Relaxed structures: CaFe2SiP

One point defect at a time was put into CaFe2SiP: Si vacancy; Ca vacancy; Si-on-Fe antisite. The perfect cell has 25 atoms. Its lattice was held, and the atoms relaxed.

CaFe2SiP (I4mm), relaxed in r2SCAN+rVV10:
{"group": "I4mm", "cell": {"a": 3.861, "c": 9.661}, "sites": [["Ca", "2a", 0, 0, 0], ["Fe", "4b", 0, 0.5, 0.2552], ["P", "2a", 0, 0, 0.3619], ["Si", "2a", 0, 0, 0.6382]]}

A neutral Si vacancy in CaFe2SiP (I4mm), 25-atom cell, spin-polarized, relaxed in r2SCAN (doubtful):
{"group": "I4", "cell": {"a": 8.653, "c": 9.723}, "sites": [["Ca", "2a", 0, 0, 0.1926], ["Ca", "8c", 0.0978, 0.291, 0.7005], ["Fe", "4b", 0, 0.5, 0.442], ["Fe", "8c", 0.0934, 0.8156, 0.447], ["Fe", "8c", 0.1027, 0.7962, 0.949], ["P", "2a", 0, 0, 0.8575], ["P", "8c", 0.0995, 0.3041, 0.3208], ["Si", "8c", 0.1002, 0.3032, 0.0698]]}

A neutral Si vacancy in CaFe2SiP (I4mm), 25-atom cell, spin-polarized, relaxed in PBEsol:
{"group": "I4", "cell": {"a": 8.613, "c": 9.582}, "sites": [["Ca", "2a", 0, 0, 0.1932], ["Ca", "8c", 0.0992, 0.2924, 0.7003], ["Fe", "4b", 0, 0.5, 0.4428], ["Fe", "8c", 0.0925, 0.816, 0.4447], ["Fe", "8c", 0.1016, 0.7963, 0.9483], ["P", "2a", 0, 0, 0.8521], ["P", "8c", 0.1005, 0.3043, 0.3292], ["Si", "8c", 0.1027, 0.3039, 0.0654]]}

A neutral Si vacancy in CaFe2SiP (I4mm), 25-atom cell, spin-polarized, relaxed in r2SCAN+rVV10 (doubtful):
{"group": "I4", "cell": {"a": 8.634, "c": 9.661}, "sites": [["Ca", "2a", 0, 0, 0.1925], ["Ca", "8c", 0.0978, 0.2909, 0.7004], ["Fe", "4b", 0, 0.5, 0.4421], ["Fe", "8c", 0.0933, 0.8159, 0.4473], ["Fe", "8c", 0.1027, 0.7963, 0.9487], ["P", "2a", 0, 0, 0.8559], ["P", "8c", 0.0996, 0.3042, 0.3212], ["Si", "8c", 0.1001, 0.303, 0.0699]]}

A neutral Ca vacancy in CaFe2SiP (I4mm), 25-atom cell, spin-polarized, relaxed in r2SCAN (doubtful):
{"group": "I4", "cell": {"a": 8.653, "c": 9.723}, "sites": [["Ca", "8c", 0.1003, 0.3012, 0.5014], ["Fe", "4b", 0, 0.5, 0.2452], ["Fe", "8c", 0.1008, 0.8057, 0.2458], ["Fe", "8c", 0.1035, 0.801, 0.7441], ["P", "2a", 0, 0, 0.633], ["P", "8c", 0.0976, 0.3033, 0.1214], ["Si", "2a", 0, 0, 0.3838], ["Si", "8c", 0.0953, 0.2938, 0.8721]]}

A neutral Ca vacancy in CaFe2SiP (I4mm), 25-atom cell, spin-polarized, relaxed in PBEsol:
{"group": "I4", "cell": {"a": 8.613, "c": 9.582}, "sites": [["Ca", "8c", 0.1005, 0.3014, 0.4993], ["Fe", "4b", 0, 0.5, 0.246], ["Fe", "8c", 0.0991, 0.8007, 0.7428], ["Fe", "8c", 0.0997, 0.8008, 0.2446], ["P", "2a", 0, 0, 0.6352], ["P", "8c", 0.1, 0.2998, 0.1359], ["Si", "2a", 0, 0, 0.3645], ["Si", "8c", 0.0997, 0.2965, 0.8661]]}

A neutral Ca vacancy in CaFe2SiP (I4mm), 25-atom cell, spin-polarized, relaxed in r2SCAN+rVV10 (doubtful):
{"group": "I4", "cell": {"a": 8.634, "c": 9.661}, "sites": [["Ca", "8c", 0.099, 0.3003, 0.4999], ["Fe", "4b", 0, 0.5, 0.2485], ["Fe", "8c", 0.1003, 0.7998, 0.7453], ["Fe", "8c", 0.1022, 0.7982, 0.2463], ["P", "2a", 0, 0, 0.6141], ["P", "8c", 0.0982, 0.2977, 0.1151], ["Si", "2a", 0, 0, 0.3782], ["Si", "8c", 0.0969, 0.292, 0.8829]]}

A neutral Si-on-Fe antisite in CaFe2SiP (I4mm), 25-atom cell, relaxed in r2SCAN:
25
Lattice="-5.8046 -1.9349 -4.8617 1.9349 -5.8046 4.8617 -1.9349 5.8046 4.8617" pbc="T T T"
Fe -3.819 -1.983 -2.493
Fe -5.795 0.001 -2.504
Ca -3.892 -3.845 0.023
Ca -3.9 -0.007 -0.016
Ca 0 0 0.009
P -5.908 1.931 1.228
P -1.831 1.939 1.228
P -1.921 -5.816 1.334
P -1.948 -1.923 1.334
Fe -1.935 -3.87 2.371
Fe -3.872 -1.936 2.385
Fe -0.01 -1.936 2.358
Fe -5.758 0.044 2.387
Fe -1.986 0.048 2.369
Si -3.87 1.935 2.481
Si -3.879 -3.875 3.496
Si 0.01 -3.864 3.496
Si 0 0 3.472
Si -3.868 -0.112 3.636
Si -3.871 3.982 3.636
Ca -1.904 -1.928 4.846
Ca -1.913 1.91 4.885
P 0 0 6.225
Fe -0.046 -1.979 7.249
Fe -1.932 0.001 7.247

A neutral Si-on-Fe antisite in CaFe2SiP (I4mm), 25-atom cell, relaxed in PBEsol:
25
Lattice="-5.7778 -1.9259 -4.7911 1.9259 -5.7778 4.7911 -1.9259 5.7778 4.7911" pbc="T T T"
Fe -3.805 -1.976 -2.454
Fe -5.77 -0.002 -2.463
Ca -3.863 -3.831 0.021
Ca -3.878 -0.001 -0.019
Ca 0 0 0.007
P -5.884 1.924 1.187
P -1.82 1.928 1.187
P -1.916 -5.793 1.305
P -1.936 -1.911 1.305
Fe -1.926 -3.852 2.338
Fe -3.857 -1.926 2.342
Fe -0.008 -1.924 2.329
Fe -5.731 0.042 2.34
Fe -1.973 0.05 2.337
Si -3.852 1.926 2.434
Si -3.867 -3.854 3.473
Si 0.015 -3.849 3.473
Si 0 0 3.475
Si -3.853 -0.114 3.609
Si -3.851 3.966 3.609
Ca -1.9 -1.925 4.772
Ca -1.915 1.905 4.812
P 0 0 6.091
Fe -0.047 -1.968 7.131
Fe -1.92 0 7.133

A neutral Si-on-Fe antisite in CaFe2SiP (I4mm), 25-atom cell, relaxed in r2SCAN+rVV10:
25
Lattice="-5.7918 -1.9306 -4.8306 1.9306 -5.7918 4.8306 -1.9306 5.7918 4.8306" pbc="T T T"
Fe -3.811 -1.979 -2.475
Fe -5.783 -0.001 -2.486
Ca -3.88 -3.838 0.023
Ca -3.89 -0.005 -0.016
Ca 0 0 0.009
P -5.895 1.927 1.212
P -1.827 1.934 1.212
P -1.918 -5.804 1.319
P -1.943 -1.918 1.319
Fe -0.009 -1.93 2.345
Fe -1.931 -3.861 2.356
Fe -3.865 -1.932 2.368
Fe -5.745 0.043 2.37
Fe -1.98 0.048 2.355
Si -3.861 1.931 2.463
Si -3.872 -3.866 3.483
Si 0.011 -3.856 3.483
Si 0 0 3.467
Si -3.86 -0.113 3.62
Si -3.862 3.974 3.62
Ca -1.902 -1.926 4.814
Ca -1.911 1.907 4.854
P 0 0 6.169
Fe -0.046 -1.974 7.2
Fe -1.927 0.002 7.198
